Relaxed structures from a DFT study of the reaction In(CH3)2* → InCH3* + CH3* (decomposition of an adsorbed fragment; the group's CH3 moves to a surface Si atom that is three or more bonds from its site, and its In atom bonds to a surface Si atom that is two bonds from its site) at the two atoms of one dimer (Si-In(CH3)2 and Si-CH3) on otherwise clean Si(001)-2×1

They can include metastable forms and reference structures, such as a clean host or a free molecule. Learned potentials proposed many of the starting structures, and made any amorphous part.

A slab (C3H41InSi112), relaxed in r2SCAN+rVV10 with the first 64 atoms held:
157
Lattice="15.3748 0 0 0 15.3748 0 0 0 25" pbc="T T F"
H 1.922 0.789 6
H 5.766 0.789 6
H 9.609 0.789 6
H 13.453 0.789 6
H 1.922 3.055 6
H 5.766 3.055 6
H 9.609 3.055 6
H 13.453 3.055 6
H 1.922 4.633 6
H 5.766 4.633 6
H 9.609 4.633 6
H 13.453 4.633 6
H 1.922 6.899 6
H 5.766 6.899 6
H 9.609 6.899 6
H 13.453 6.899 6
H 1.922 8.476 6
H 5.766 8.476 6
H 9.609 8.476 6
H 13.453 8.476 6
H 1.922 10.742 6
H 5.766 10.742 6
H 9.609 10.742 6
H 13.453 10.742 6
H 1.922 12.32 6
H 5.766 12.32 6
H 9.609 12.32 6
H 13.453 12.32 6
H 1.922 14.586 6
H 5.766 14.586 6
H 9.609 14.586 6
H 13.453 14.586 6
Si 1.922 1.922 6.968
Si 5.766 1.922 6.968
Si 9.609 1.922 6.968
Si 13.453 1.922 6.968
Si 1.922 5.766 6.968
Si 5.766 5.766 6.968
Si 9.609 5.766 6.968
Si 13.453 5.766 6.968
Si 1.922 9.609 6.968
Si 5.766 9.609 6.968
Si 9.609 9.609 6.968
Si 13.453 9.609 6.968
Si 1.922 13.453 6.968
Si 5.766 13.453 6.968
Si 9.609 13.453 6.968
Si 13.453 13.453 6.968
Si 0 1.922 8.327
Si 3.844 1.922 8.327
Si 7.687 1.922 8.327
Si 11.531 1.922 8.327
Si 0 5.766 8.327
Si 3.844 5.766 8.327
Si 7.687 5.766 8.327
Si 11.531 5.766 8.327
Si 0 9.609 8.327
Si 3.844 9.609 8.327
Si 7.687 9.609 8.327
Si 11.531 9.609 8.327
Si 0 13.453 8.327
Si 3.844 13.453 8.327
Si 7.687 13.453 8.327
Si 11.531 13.453 8.327
Si 3.907 0 9.681
Si 7.675 0 9.684
Si 11.596 0 9.683
Si 15.357 0 9.69
Si 3.861 3.843 9.684
Si 7.637 3.843 9.686
Si 11.551 3.842 9.688
Si 15.308 3.844 9.686
Si 3.905 7.687 9.677
Si 7.663 7.687 9.674
Si 11.591 7.687 9.677
Si 15.351 7.687 9.685
Si 3.861 11.532 9.684
Si 7.637 11.531 9.685
Si 11.55 11.532 9.689
Si 15.307 11.531 9.686
Si 1.955 0 10.942
Si 9.644 0 10.942
Si 1.889 3.842 10.941
Si 1.948 7.687 10.932
Si 9.632 7.688 10.92
Si 1.889 11.532 10.94
Si 9.592 3.846 10.957
Si 9.591 11.528 10.957
Si 5.794 0 11.136
Si 5.742 3.84 11.131
Si 5.787 7.687 11.131
Si 13.472 7.688 11.144
Si 5.742 11.535 11.131
Si 13.479 0 11.15
Si 13.424 3.847 11.154
Si 13.423 11.529 11.155
Si 1.923 1.922 12.272
Si 9.612 1.917 12.277
Si 1.917 5.769 12.26
Si 9.577 5.781 12.251
Si 1.916 9.606 12.26
Si 9.575 9.594 12.253
Si 1.921 13.452 12.271
Si 9.609 13.458 12.276
Si 5.766 1.92 12.542
Si 5.781 5.758 12.529
Si 5.782 9.616 12.528
Si 5.766 13.455 12.541
Si 13.445 1.922 12.565
Si 13.446 5.778 12.566
Si 13.444 9.598 12.566
Si 13.445 13.453 12.567
Si 3.744 1.817 13.802
Si 11.418 1.803 13.828
Si 0.107 2.024 13.808
Si 7.786 2.021 13.803
Si 0.116 5.669 13.815
Si 7.806 5.746 13.768
Si 11.384 5.839 13.788
Si 3.752 5.861 13.767
Si 3.752 9.515 13.764
Si 11.383 9.539 13.79
Si 7.804 9.629 13.771
Si 0.116 9.706 13.816
Si 0.108 13.348 13.809
Si 7.784 13.352 13.804
Si 3.744 13.56 13.801
Si 11.415 13.573 13.825
Si 1.006 -0.001 14.541
Si 2.862 3.846 14.538
Si 10.489 3.819 14.526
Si 2.864 11.53 14.536
Si 10.484 11.558 14.527
Si 8.665 -0.001 14.553
Si 1.022 7.687 14.578
Si 8.206 7.686 15.049
Si 10.637 7.688 15.099
Si 8.278 3.881 15.188
Si 3.294 7.689 15.224
Si 8.274 11.494 15.193
Si 3.231 0 15.262
Si 10.889 0 15.291
Si 0.636 3.843 15.262
Si 0.64 11.53 15.264
H 5.479 5.072 16.661
C 11.399 7.689 16.822
H 12.489 7.691 16.767
H 5.499 10.271 16.784
In 6.283 7.664 16.898
H 11.081 6.802 17.374
H 11.078 8.573 17.376
C 5.671 5.688 17.541
C 5.702 9.616 17.633
H 6.465 5.213 18.118
H 4.764 5.759 18.14
H 4.808 9.531 18.249
H 6.515 10.056 18.212

A slab (C3H41InSi112), relaxed in r2SCAN+rVV10 with the first 64 atoms held:
157
Lattice="15.3748 0 0 0 15.3748 0 0 0 27.5" pbc="T T F"
H 1.922 0.789 6
H 5.766 0.789 6
H 9.609 0.789 6
H 13.453 0.789 6
H 1.922 3.055 6
H 5.766 3.055 6
H 9.609 3.055 6
H 13.453 3.055 6
H 1.922 4.633 6
H 5.766 4.633 6
H 9.609 4.633 6
H 13.453 4.633 6
H 1.922 6.899 6
H 5.766 6.899 6
H 9.609 6.899 6
H 13.453 6.899 6
H 1.922 8.476 6
H 5.766 8.476 6
H 9.609 8.476 6
H 13.453 8.476 6
H 1.922 10.742 6
H 5.766 10.742 6
H 9.609 10.742 6
H 13.453 10.742 6
H 1.922 12.32 6
H 5.766 12.32 6
H 9.609 12.32 6
H 13.453 12.32 6
H 1.922 14.586 6
H 5.766 14.586 6
H 9.609 14.586 6
H 13.453 14.586 6
Si 1.922 1.922 6.968
Si 5.766 1.922 6.968
Si 9.609 1.922 6.968
Si 13.453 1.922 6.968
Si 1.922 5.766 6.968
Si 5.766 5.766 6.968
Si 9.609 5.766 6.968
Si 13.453 5.766 6.968
Si 1.922 9.609 6.968
Si 5.766 9.609 6.968
Si 9.609 9.609 6.968
Si 13.453 9.609 6.968
Si 1.922 13.453 6.968
Si 5.766 13.453 6.968
Si 9.609 13.453 6.968
Si 13.453 13.453 6.968
Si 0 1.922 8.327
Si 3.844 1.922 8.327
Si 7.687 1.922 8.327
Si 11.531 1.922 8.327
Si 0 5.766 8.327
Si 3.844 5.766 8.327
Si 7.687 5.766 8.327
Si 11.531 5.766 8.327
Si 0 9.609 8.327
Si 3.844 9.609 8.327
Si 7.687 9.609 8.327
Si 11.531 9.609 8.327
Si 0 13.453 8.327
Si 3.844 13.453 8.327
Si 7.687 13.453 8.327
Si 11.531 13.453 8.327
Si 3.906 0 9.684
Si 7.671 0.001 9.693
Si 11.573 0.005 9.697
Si 15.35 0 9.689
Si 3.863 3.839 9.682
Si 7.644 3.841 9.68
Si 11.57 3.833 9.671
Si 15.331 3.842 9.686
Si 3.89 7.693 9.673
Si 7.66 7.691 9.673
Si 11.593 7.695 9.671
Si 15.349 7.688 9.677
Si 3.867 11.53 9.693
Si 7.634 11.53 9.689
Si 11.536 11.527 9.694
Si 15.317 11.532 9.686
Si 1.95 0 10.94
Si 9.612 3.821 10.923
Si 1.937 7.688 10.934
Si 9.633 7.707 10.912
Si 9.621 0.013 10.984
Si 1.908 3.849 10.961
Si 1.897 11.532 10.954
Si 9.574 11.508 10.98
Si 5.792 -0.001 11.15
Si 13.467 0.002 11.148
Si 5.746 3.828 11.12
Si 13.441 3.833 11.131
Si 5.773 7.706 11.117
Si 13.472 7.689 11.131
Si 5.752 11.532 11.149
Si 13.423 11.534 11.135
Si 9.678 5.768 12.163
Si 1.921 1.917 12.275
Si 9.61 1.948 12.318
Si 1.907 5.783 12.276
Si 1.878 9.599 12.262
Si 9.547 9.574 12.306
Si 9.595 13.446 12.288
Si 1.917 13.459 12.277
Si 5.769 5.767 12.476
Si 13.475 5.759 12.519
Si 13.446 9.614 12.535
Si 5.758 1.923 12.561
Si 13.437 1.922 12.56
Si 5.788 9.609 12.558
Si 5.761 13.454 12.566
Si 13.44 13.451 12.552
Si 7.854 5.768 13.575
Si 11.436 5.781 13.718
Si 3.729 9.576 13.741
Si 3.732 1.802 13.816
Si 11.41 1.867 13.826
Si 0.097 2.017 13.799
Si 0.11 5.697 13.788
Si 3.763 5.822 13.768
Si 11.409 9.545 13.773
Si 0.093 9.678 13.791
Si 7.785 13.344 13.829
Si 0.092 13.357 13.805
Si 11.416 13.549 13.819
Si 3.731 13.578 13.821
Si 7.768 2.003 13.85
Si 7.787 9.619 13.883
Si 0.983 -0.001 14.547
Si 2.824 3.822 14.521
Si 10.492 11.539 14.55
Si 2.803 11.567 14.523
Si 8.698 15.36 14.569
Si 10.801 3.868 14.891
Si 0.683 7.688 14.875
Si 8.417 3.972 15.023
Si 8.367 7.58 15
Si 10.779 7.635 15.016
Si 3.064 7.708 15.023
Si 10.915 0.01 15.235
Si 0.612 3.854 15.215
Si 0.592 11.521 15.225
Si 3.208 0.004 15.288
Si 8.284 11.508 15.256
H 12.606 7.708 16.699
In 7.516 5.776 16.762
C 11.518 7.629 16.75
C 3.738 7.78 16.78
H 4.829 7.846 16.772
H 11.268 6.699 17.267
H 3.443 6.897 17.349
H 11.137 8.468 17.337
H 3.346 8.664 17.287
H 5.168 5.062 17.923
C 6.06 5.527 18.346
H 5.797 6.478 18.803
H 6.482 4.856 19.094

A slab (C3H41InSi112), relaxed in r2SCAN+rVV10 with the first 64 atoms held:
157
Lattice="15.3748 0 0 0 15.3748 0 0 0 27.5" pbc="T T F"
H 1.922 0.789 6
H 5.766 0.789 6
H 9.609 0.789 6
H 13.453 0.789 6
H 1.922 3.055 6
H 5.766 3.055 6
H 9.609 3.055 6
H 13.453 3.055 6
H 1.922 4.633 6
H 5.766 4.633 6
H 9.609 4.633 6
H 13.453 4.633 6
H 1.922 6.899 6
H 5.766 6.899 6
H 9.609 6.899 6
H 13.453 6.899 6
H 1.922 8.476 6
H 5.766 8.476 6
H 9.609 8.476 6
H 13.453 8.476 6
H 1.922 10.742 6
H 5.766 10.742 6
H 9.609 10.742 6
H 13.453 10.742 6
H 1.922 12.32 6
H 5.766 12.32 6
H 9.609 12.32 6
H 13.453 12.32 6
H 1.922 14.586 6
H 5.766 14.586 6
H 9.609 14.586 6
H 13.453 14.586 6
Si 1.922 1.922 6.968
Si 5.766 1.922 6.968
Si 9.609 1.922 6.968
Si 13.453 1.922 6.968
Si 1.922 5.766 6.968
Si 5.766 5.766 6.968
Si 9.609 5.766 6.968
Si 13.453 5.766 6.968
Si 1.922 9.609 6.968
Si 5.766 9.609 6.968
Si 9.609 9.609 6.968
Si 13.453 9.609 6.968
Si 1.922 13.453 6.968
Si 5.766 13.453 6.968
Si 9.609 13.453 6.968
Si 13.453 13.453 6.968
Si 0 1.922 8.327
Si 3.844 1.922 8.327
Si 7.687 1.922 8.327
Si 11.531 1.922 8.327
Si 0 5.766 8.327
Si 3.844 5.766 8.327
Si 7.687 5.766 8.327
Si 11.531 5.766 8.327
Si 0 9.609 8.327
Si 3.844 9.609 8.327
Si 7.687 9.609 8.327
Si 11.531 9.609 8.327
Si 0 13.453 8.327
Si 3.844 13.453 8.327
Si 7.687 13.453 8.327
Si 11.531 13.453 8.327
Si 3.908 0 9.681
Si 7.674 0 9.685
Si 11.596 0 9.682
Si 15.358 0 9.689
Si 3.862 3.843 9.684
Si 7.636 3.843 9.686
Si 11.549 3.842 9.688
Si 15.309 3.844 9.685
Si 3.905 7.687 9.677
Si 7.662 7.687 9.675
Si 11.591 7.687 9.677
Si 15.351 7.687 9.685
Si 3.862 11.532 9.684
Si 7.636 11.532 9.686
Si 11.549 11.532 9.688
Si 15.308 11.53 9.685
Si 1.955 0 10.943
Si 9.644 0 10.942
Si 1.89 3.842 10.94
Si 1.948 7.687 10.931
Si 9.631 7.687 10.92
Si 1.89 11.533 10.94
Si 9.59 3.846 10.957
Si 9.59 11.528 10.957
Si 5.794 0 11.138
Si 13.479 0 11.148
Si 5.742 3.838 11.133
Si 5.786 7.688 11.132
Si 13.472 7.688 11.143
Si 5.742 11.536 11.133
Si 13.423 3.848 11.152
Si 13.423 11.527 11.152
Si 1.921 1.923 12.272
Si 9.613 1.916 12.277
Si 1.917 5.769 12.26
Si 9.575 5.781 12.252
Si 1.917 9.606 12.26
Si 9.575 9.594 12.252
Si 1.921 13.452 12.271
Si 9.613 13.458 12.276
Si 5.765 1.919 12.546
Si 5.781 5.758 12.53
Si 5.781 9.617 12.529
Si 5.765 13.456 12.547
Si 13.446 1.923 12.56
Si 13.445 5.778 12.565
Si 13.444 9.597 12.565
Si 13.446 13.452 12.561
Si 3.741 1.815 13.805
Si 11.421 1.804 13.824
Si 0.105 2.028 13.807
Si 7.788 2.018 13.805
Si 0.115 5.668 13.815
Si 7.805 5.745 13.77
Si 11.384 5.839 13.788
Si 3.752 5.861 13.767
Si 3.752 9.516 13.766
Si 11.383 9.537 13.788
Si 7.805 9.63 13.771
Si 0.115 9.705 13.815
Si 0.105 13.345 13.807
Si 7.788 13.355 13.804
Si 3.741 13.562 13.805
Si 11.42 13.571 13.824
Si 0.99 -0.001 14.542
Si 8.681 -0.001 14.549
Si 2.86 3.846 14.537
Si 10.49 3.818 14.526
Si 2.86 11.531 14.536
Si 10.488 11.557 14.527
Si 1.021 7.687 14.577
Si 8.207 7.687 15.049
Si 10.638 7.688 15.099
Si 8.279 3.879 15.19
Si 3.291 7.689 15.224
Si 8.277 11.495 15.192
Si 3.215 0.001 15.263
Si 10.906 0 15.29
Si 0.636 3.844 15.264
Si 0.636 11.529 15.263
H 5.511 5.077 16.711
H 5.515 10.292 16.732
C 11.401 7.688 16.82
H 12.491 7.689 16.764
In 6.286 7.683 16.899
H 11.083 6.803 17.374
H 11.082 8.574 17.374
C 5.683 5.718 17.578
C 5.687 9.645 17.593
H 6.472 5.266 18.179
H 4.765 5.793 18.162
H 4.77 9.567 18.177
H 6.478 10.09 18.198

A slab (C3H41InSi112), relaxed in r2SCAN+rVV10 with the first 64 atoms held:
157
Lattice="15.3748 0 0 0 15.3748 0 0 0 27.5" pbc="T T F"
H 1.922 0.789 6
H 5.766 0.789 6
H 9.609 0.789 6
H 13.453 0.789 6
H 1.922 3.055 6
H 5.766 3.055 6
H 9.609 3.055 6
H 13.453 3.055 6
H 1.922 4.633 6
H 5.766 4.633 6
H 9.609 4.633 6
H 13.453 4.633 6
H 1.922 6.899 6
H 5.766 6.899 6
H 9.609 6.899 6
H 13.453 6.899 6
H 1.922 8.476 6
H 5.766 8.476 6
H 9.609 8.476 6
H 13.453 8.476 6
H 1.922 10.742 6
H 5.766 10.742 6
H 9.609 10.742 6
H 13.453 10.742 6
H 1.922 12.32 6
H 5.766 12.32 6
H 9.609 12.32 6
H 13.453 12.32 6
H 1.922 14.586 6
H 5.766 14.586 6
H 9.609 14.586 6
H 13.453 14.586 6
Si 1.922 1.922 6.968
Si 5.766 1.922 6.968
Si 9.609 1.922 6.968
Si 13.453 1.922 6.968
Si 1.922 5.766 6.968
Si 5.766 5.766 6.968
Si 9.609 5.766 6.968
Si 13.453 5.766 6.968
Si 1.922 9.609 6.968
Si 5.766 9.609 6.968
Si 9.609 9.609 6.968
Si 13.453 9.609 6.968
Si 1.922 13.453 6.968
Si 5.766 13.453 6.968
Si 9.609 13.453 6.968
Si 13.453 13.453 6.968
Si 0 1.922 8.327
Si 3.844 1.922 8.327
Si 7.687 1.922 8.327
Si 11.531 1.922 8.327
Si 0 5.766 8.327
Si 3.844 5.766 8.327
Si 7.687 5.766 8.327
Si 11.531 5.766 8.327
Si 0 9.609 8.327
Si 3.844 9.609 8.327
Si 7.687 9.609 8.327
Si 11.531 9.609 8.327
Si 0 13.453 8.327
Si 3.844 13.453 8.327
Si 7.687 13.453 8.327
Si 11.531 13.453 8.327
Si 3.88 0 9.687
Si 7.655 0.007 9.705
Si 11.571 0.006 9.688
Si 15.335 -0.001 9.674
Si 3.875 3.84 9.67
Si 7.639 3.842 9.672
Si 11.592 3.833 9.678
Si 15.358 3.839 9.688
Si 3.863 7.692 9.689
Si 7.629 7.69 9.685
Si 11.585 7.694 9.665
Si 15.341 7.689 9.669
Si 3.881 11.528 9.684
Si 7.638 11.528 9.688
Si 11.556 11.528 9.707
Si 15.343 11.533 9.694
Si 9.615 3.832 10.903
Si 9.622 7.725 10.9
Si 1.911 15.373 10.938
Si 9.626 0.021 10.982
Si 1.94 3.86 10.96
Si 1.899 7.69 10.953
Si 1.932 11.519 10.957
Si 9.581 11.519 10.975
Si 5.752 3.844 11.114
Si 13.474 3.831 11.14
Si 5.743 7.705 11.147
Si 13.462 7.693 11.112
Si 5.761 11.512 11.146
Si 13.456 15.366 11.131
Si 13.453 11.527 11.154
Si 5.762 15.367 11.155
Si 9.642 5.777 12.144
Si 1.919 1.919 12.258
Si 9.59 1.975 12.322
Si 1.942 5.774 12.287
Si 1.921 9.606 12.284
Si 9.547 9.584 12.31
Si 1.916 13.456 12.264
Si 9.596 13.459 12.293
Si 5.725 1.933 12.538
Si 13.485 1.904 12.55
Si 5.701 5.761 12.508
Si 13.527 5.77 12.507
Si 13.481 9.592 12.546
Si 5.726 9.61 12.593
Si 5.744 13.435 12.551
Si 13.464 13.457 12.558
Si 7.813 5.754 13.563
Si 11.463 5.815 13.665
Si 0.13 1.813 13.813
Si 11.466 1.777 13.834
Si 3.718 2.034 13.806
Si 7.727 1.992 13.829
Si 3.706 5.757 13.821
Si 0.132 5.903 13.826
Si 0.114 9.464 13.828
Si 11.427 9.525 13.766
Si 3.682 9.631 13.813
Si 3.724 13.334 13.809
Si 7.765 13.334 13.819
Si 11.425 13.54 13.808
Si 0.117 13.554 13.807
Si 7.762 9.628 13.862
Si 10.636 3.821 14.501
Si 0.996 3.864 14.528
Si 0.982 11.504 14.522
Si 10.508 11.524 14.542
Si 2.859 15.37 14.539
Si 8.652 15.351 14.563
Si 8.344 3.949 15.033
Si 8.358 7.583 14.959
Si 10.761 7.622 15.013
Si 3.089 7.697 15.04
Si 3.222 3.875 15.219
Si 3.198 11.501 15.219
Si 8.3 11.503 15.237
Si 0.651 7.684 15.315
Si 10.881 15.348 15.261
Si 0.637 15.368 15.267
H 5 7.805 16.64
C 11.51 7.576 16.74
H 12.601 7.622 16.679
C 3.912 7.733 16.743
In 7.527 5.876 16.774
H 11.236 6.654 17.259
H 3.67 6.833 17.312
H 11.161 8.424 17.332
H 3.573 8.603 17.308
H 5.316 4.906 17.965
C 6.177 5.42 18.394
H 5.858 6.329 18.898
H 6.685 4.754 19.09

A slab (C3H41InSi112), relaxed in r2SCAN+rVV10 with the first 64 atoms held:
157
Lattice="15.3748 0 0 0 15.3748 0 0 0 27.5" pbc="T T F"
H 1.922 0.789 6
H 5.766 0.789 6
H 9.609 0.789 6
H 13.453 0.789 6
H 1.922 3.055 6
H 5.766 3.055 6
H 9.609 3.055 6
H 13.453 3.055 6
H 1.922 4.633 6
H 5.766 4.633 6
H 9.609 4.633 6
H 13.453 4.633 6
H 1.922 6.899 6
H 5.766 6.899 6
H 9.609 6.899 6
H 13.453 6.899 6
H 1.922 8.476 6
H 5.766 8.476 6
H 9.609 8.476 6
H 13.453 8.476 6
H 1.922 10.742 6
H 5.766 10.742 6
H 9.609 10.742 6
H 13.453 10.742 6
H 1.922 12.32 6
H 5.766 12.32 6
H 9.609 12.32 6
H 13.453 12.32 6
H 1.922 14.586 6
H 5.766 14.586 6
H 9.609 14.586 6
H 13.453 14.586 6
Si 1.922 1.922 6.968
Si 5.766 1.922 6.968
Si 9.609 1.922 6.968
Si 13.453 1.922 6.968
Si 1.922 5.766 6.968
Si 5.766 5.766 6.968
Si 9.609 5.766 6.968
Si 13.453 5.766 6.968
Si 1.922 9.609 6.968
Si 5.766 9.609 6.968
Si 9.609 9.609 6.968
Si 13.453 9.609 6.968
Si 1.922 13.453 6.968
Si 5.766 13.453 6.968
Si 9.609 13.453 6.968
Si 13.453 13.453 6.968
Si 0 1.922 8.327
Si 3.844 1.922 8.327
Si 7.687 1.922 8.327
Si 11.531 1.922 8.327
Si 0 5.766 8.327
Si 3.844 5.766 8.327
Si 7.687 5.766 8.327
Si 11.531 5.766 8.327
Si 0 9.609 8.327
Si 3.844 9.609 8.327
Si 7.687 9.609 8.327
Si 11.531 9.609 8.327
Si 0 13.453 8.327
Si 3.844 13.453 8.327
Si 7.687 13.453 8.327
Si 11.531 13.453 8.327
Si 3.902 0 9.681
Si 7.665 0.006 9.692
Si 11.557 0.004 9.707
Si 3.871 3.838 9.679
Si 7.638 3.842 9.68
Si 11.572 3.837 9.665
Si 15.333 3.842 9.67
Si 3.892 7.692 9.667
Si 7.658 7.687 9.672
Si 11.587 7.695 9.679
Si 15.351 7.69 9.685
Si 3.876 11.53 9.696
Si 7.653 11.533 9.704
Si 11.549 11.526 9.692
Si 15.316 11.53 9.681
Si 15.347 15.372 9.691
Si 1.906 3.841 10.937
Si 9.615 3.829 10.915
Si 1.947 7.692 10.938
Si 9.625 7.74 10.924
Si 1.895 11.532 10.94
Si 1.947 15.369 10.94
Si 9.605 0.003 11.005
Si 9.607 11.531 10.991
Si 5.745 3.823 11.135
Si 13.449 3.837 11.11
Si 5.769 7.706 11.108
Si 13.472 7.706 11.14
Si 13.434 11.523 11.138
Si 5.781 15.368 11.143
Si 13.458 15.353 11.149
Si 5.759 11.534 11.162
Si 9.654 5.778 12.154
Si 1.921 1.92 12.263
Si 9.537 1.966 12.32
Si 1.934 5.766 12.257
Si 1.913 9.61 12.27
Si 9.593 9.604 12.316
Si 1.919 13.45 12.274
Si 9.587 13.451 12.337
Si 13.484 1.923 12.52
Si 5.741 5.774 12.478
Si 13.498 5.757 12.502
Si 5.764 1.91 12.563
Si 5.774 9.596 12.555
Si 13.419 9.615 12.568
Si 13.436 13.433 12.565
Si 5.784 13.46 12.573
Si 7.828 5.767 13.578
Si 11.459 5.826 13.703
Si 3.732 1.806 13.801
Si 11.469 1.875 13.79
Si 0.116 2.028 13.802
Si 0.124 5.657 13.793
Si 3.75 5.876 13.794
Si 3.738 9.506 13.789
Si 7.784 9.612 13.836
Si 0.089 9.722 13.802
Si 11.382 9.652 13.819
Si 0.097 13.333 13.805
Si 7.8 13.465 13.842
Si 3.742 13.562 13.802
Si 7.759 1.874 13.872
Si 11.427 13.285 13.853
Si 2.862 3.844 14.525
Si 10.549 3.858 14.512
Si 0.986 7.697 14.528
Si 2.859 11.533 14.535
Si 0.979 15.362 14.536
Si 10.47 15.285 14.56
Si 8.261 3.915 15.025
Si 8.405 7.604 14.962
Si 10.813 7.678 15.007
Si 8.411 11.53 15.071
Si 3.215 7.693 15.248
Si 10.837 11.475 15.237
Si 8.256 15.36 15.215
Si 0.638 3.847 15.26
Si 0.635 11.525 15.264
Si 3.201 15.371 15.261
In 7.356 5.895 16.64
H 12.607 7.599 16.724
H 6.524 11.509 16.698
C 11.516 7.592 16.754
C 7.613 11.519 16.782
H 11.189 6.685 17.266
H 11.188 8.459 17.333
H 7.925 10.638 17.346
H 7.906 12.409 17.342
H 5.066 4.681 17.438
C 5.592 5.547 17.841
H 4.946 6.423 17.817
H 5.897 5.334 18.866

A slab (C3H41InSi112), relaxed in r2SCAN+rVV10 with the first 64 atoms held:
157
Lattice="15.3748 0 0 0 15.3748 0 0 0 27.5" pbc="T T F"
H 1.922 0.789 6
H 5.766 0.789 6
H 9.609 0.789 6
H 13.453 0.789 6
H 1.922 3.055 6
H 5.766 3.055 6
H 9.609 3.055 6
H 13.453 3.055 6
H 1.922 4.633 6
H 5.766 4.633 6
H 9.609 4.633 6
H 13.453 4.633 6
H 1.922 6.899 6
H 5.766 6.899 6
H 9.609 6.899 6
H 13.453 6.899 6
H 1.922 8.476 6
H 5.766 8.476 6
H 9.609 8.476 6
H 13.453 8.476 6
H 1.922 10.742 6
H 5.766 10.742 6
H 9.609 10.742 6
H 13.453 10.742 6
H 1.922 12.32 6
H 5.766 12.32 6
H 9.609 12.32 6
H 13.453 12.32 6
H 1.922 14.586 6
H 5.766 14.586 6
H 9.609 14.586 6
H 13.453 14.586 6
Si 1.922 1.922 6.968
Si 5.766 1.922 6.968
Si 9.609 1.922 6.968
Si 13.453 1.922 6.968
Si 1.922 5.766 6.968
Si 5.766 5.766 6.968
Si 9.609 5.766 6.968
Si 13.453 5.766 6.968
Si 1.922 9.609 6.968
Si 5.766 9.609 6.968
Si 9.609 9.609 6.968
Si 13.453 9.609 6.968
Si 1.922 13.453 6.968
Si 5.766 13.453 6.968
Si 9.609 13.453 6.968
Si 13.453 13.453 6.968
Si 0 1.922 8.327
Si 3.844 1.922 8.327
Si 7.687 1.922 8.327
Si 11.531 1.922 8.327
Si 0 5.766 8.327
Si 3.844 5.766 8.327
Si 7.687 5.766 8.327
Si 11.531 5.766 8.327
Si 0 9.609 8.327
Si 3.844 9.609 8.327
Si 7.687 9.609 8.327
Si 11.531 9.609 8.327
Si 0 13.453 8.327
Si 3.844 13.453 8.327
Si 7.687 13.453 8.327
Si 11.531 13.453 8.327
Si 3.9 0.002 9.681
Si 7.659 0.001 9.69
Si 11.551 0.004 9.707
Si 15.344 0.001 9.69
Si 3.875 3.838 9.684
Si 7.65 3.841 9.689
Si 11.574 3.837 9.667
Si 15.33 3.843 9.674
Si 3.891 7.692 9.666
Si 7.66 7.69 9.674
Si 11.584 7.697 9.681
Si 15.351 7.689 9.686
Si 3.876 11.53 9.693
Si 7.644 11.53 9.696
Si 11.548 11.525 9.686
Si 15.318 11.53 9.677
Si 1.944 0.001 10.94
Si 1.905 3.843 10.938
Si 9.628 3.822 10.93
Si 1.948 7.689 10.937
Si 9.626 7.716 10.933
Si 1.896 11.533 10.936
Si 9.593 0.007 11
Si 9.599 11.508 10.973
Si 5.778 0.005 11.142
Si 13.455 0.002 11.145
Si 5.753 3.826 11.139
Si 13.449 3.844 11.121
Si 5.768 7.699 11.106
Si 13.47 7.693 11.14
Si 13.433 11.525 11.129
Si 5.757 11.532 11.159
Si 9.681 5.767 12.174
Si 1.92 1.924 12.267
Si 9.555 1.949 12.325
Si 1.936 5.766 12.264
Si 1.913 9.611 12.263
Si 9.576 9.593 12.316
Si 9.567 13.431 12.29
Si 1.918 13.452 12.267
Si 13.46 1.933 12.541
Si 5.76 5.776 12.486
Si 13.474 5.76 12.528
Si 5.764 9.591 12.55
Si 13.458 13.444 12.537
Si 5.779 1.917 12.575
Si 13.44 9.613 12.55
Si 5.771 13.466 12.558
Si 7.85 5.77 13.578
Si 11.433 5.787 13.738
Si 3.737 1.813 13.8
Si 0.106 2.038 13.803
Si 11.433 1.979 13.796
Si 0.118 5.656 13.793
Si 3.76 5.876 13.793
Si 3.734 9.505 13.789
Si 7.767 9.568 13.841
Si 11.403 9.584 13.795
Si 0.097 9.72 13.799
Si 0.102 13.342 13.801
Si 11.429 13.398 13.781
Si 7.791 13.486 13.819
Si 3.737 13.567 13.8
Si 7.783 1.91 13.885
Si 0.978 0.001 14.534
Si 2.869 3.848 14.532
Si 0.989 7.69 14.527
Si 2.855 11.536 14.53
Si 10.474 0.002 14.556
Si 10.719 3.901 14.918
Si 10.717 11.505 14.95
Si 8.334 3.941 15.016
Si 8.387 7.583 15.012
Si 10.802 7.654 15.022
Si 8.313 11.529 15.04
Si 3.215 7.693 15.247
Si 8.269 15.366 15.204
Si 3.2 0.003 15.258
Si 0.643 3.852 15.261
Si 0.631 11.53 15.259
In 7.319 5.785 16.639
H 12.61 7.645 16.729
C 11.519 7.623 16.765
H 6.546 11.527 16.775
C 7.639 11.531 16.8
H 11.212 6.715 17.288
H 11.179 8.488 17.339
H 7.973 10.647 17.346
H 7.966 12.422 17.337
H 4.94 4.781 17.458
C 5.53 5.613 17.845
H 4.946 6.531 17.811
H 5.82 5.392 18.872
